Relaxed point defects in ReW5 (Cmmm)

Each is one defect in a periodic cell, named by the atoms that it adds and removes. Nearby atoms may have rearranged, and its site needn't be the most stable one. Unless it was free, the lattice is the bulk crystal's, which may come from another functional.

Cu in place of one W atom (CuRe8W39), relaxed in r2SCAN:
48
Lattice="-6.6926 -4.7371 -4.4628 -8.9235 0 4.4628 -2.2309 4.7371 -8.9256" pbc="T T T"
W -11.153 -0.002 -11.156
W -11.135 -1.572 -8.919
Re -13.385 -0.005 -8.925
Re -8.926 -0.002 -8.93
W -11.155 1.585 -8.927
W -6.686 1.589 -8.926
W -4.47 3.153 -8.929
W -13.38 -1.576 -6.703
W -15.609 0.002 -6.689
W -11.152 0.001 -6.701
W -6.686 0.016 -6.708
W -13.381 1.584 -6.686
W -8.914 1.582 -6.704
W -4.456 1.586 -6.698
W -11.148 3.149 -6.688
W -2.224 3.145 -6.696
W -6.688 3.166 -6.685
W -8.886 -1.583 -6.648
Re -6.686 -4.705 -4.461
W -13.375 -3.155 -4.459
W -8.908 -3.162 -4.462
W -15.608 -1.57 -4.46
W -11.162 -1.585 -4.457
Cu -6.688 -1.528 -4.461
Re -13.37 -0.004 -4.465
Re -8.945 0.02 -4.462
Re -4.432 0.022 -4.458
W -6.687 1.529 -4.46
W -11.138 1.581 -4.461
W -2.236 1.582 -4.457
W -8.915 3.157 -4.461
W -8.888 -1.58 -2.274
W -4.488 -1.574 -2.271
W -15.613 -3.164 -2.237
W -6.687 -3.166 -2.225
W -11.148 -3.147 -2.234
W -13.411 -1.579 -2.186
W -11.15 0 -2.226
W -6.688 0.014 -2.21
W -2.225 -0.003 -2.225
W -8.918 1.585 -2.215
W -4.456 1.591 -2.223
W -13.386 -3.161 0.002
W -11.138 -1.578 -0.002
W -6.692 -1.576 0.001
Re -8.931 0.004 0.007
Re -4.448 -0.001 0.005
W -6.686 -0.001 2.228

Cu in place of one Re atom (CuRe7W40), relaxed in r2SCAN:
48
Lattice="-6.6926 -4.7371 -4.4628 -8.9235 0 4.4628 -2.2309 4.7371 -8.9256" pbc="T T T"
W -11.129 0.004 -11.181
W -11.157 -1.57 -8.922
Re -13.369 0.007 -8.924
Re -8.92 0.002 -8.917
W -11.156 1.58 -8.919
W -6.679 1.579 -8.922
W -4.465 3.153 -8.926
W -13.377 -1.578 -6.684
W -8.921 -1.58 -6.698
W -15.632 0.005 -6.716
W -11.148 -0.001 -6.684
W -6.689 0.011 -6.687
W -13.38 1.582 -6.691
W -8.916 1.583 -6.699
W -4.46 1.583 -6.689
W -2.227 3.148 -6.68
W -11.15 3.151 -6.709
W -6.686 3.162 -6.696
W -8.933 -3.151 -4.462
W -15.608 -1.57 -4.456
W -11.143 -1.57 -4.461
W -6.689 -1.612 -4.461
Re -13.39 -0.006 -4.462
Re -8.918 0.003 -4.461
Re -4.447 0.011 -4.46
W -11.147 1.618 -4.461
W -6.693 1.576 -4.461
W -2.229 1.576 -4.466
W -8.903 3.156 -4.46
W -11.15 -3.156 -2.226
W -15.61 -3.142 -2.242
W -6.687 -3.145 -2.213
W -13.377 -1.577 -2.233
W -8.92 -1.577 -2.222
W -4.457 -1.576 -2.231
W -11.147 -0.005 -2.235
W -6.688 0.007 -2.238
W -2.204 0.001 -2.206
W -8.916 1.586 -2.224
W -4.46 1.584 -2.238
Cu -15.611 -4.734 0.001
W -13.371 -3.147 0.004
W -11.158 -1.573 0
W -6.68 -1.574 -0.002
Re -8.917 0.004 -0.004
Re -4.468 -0.001 0.002
W -6.68 1.575 0
W -6.707 0.002 2.259
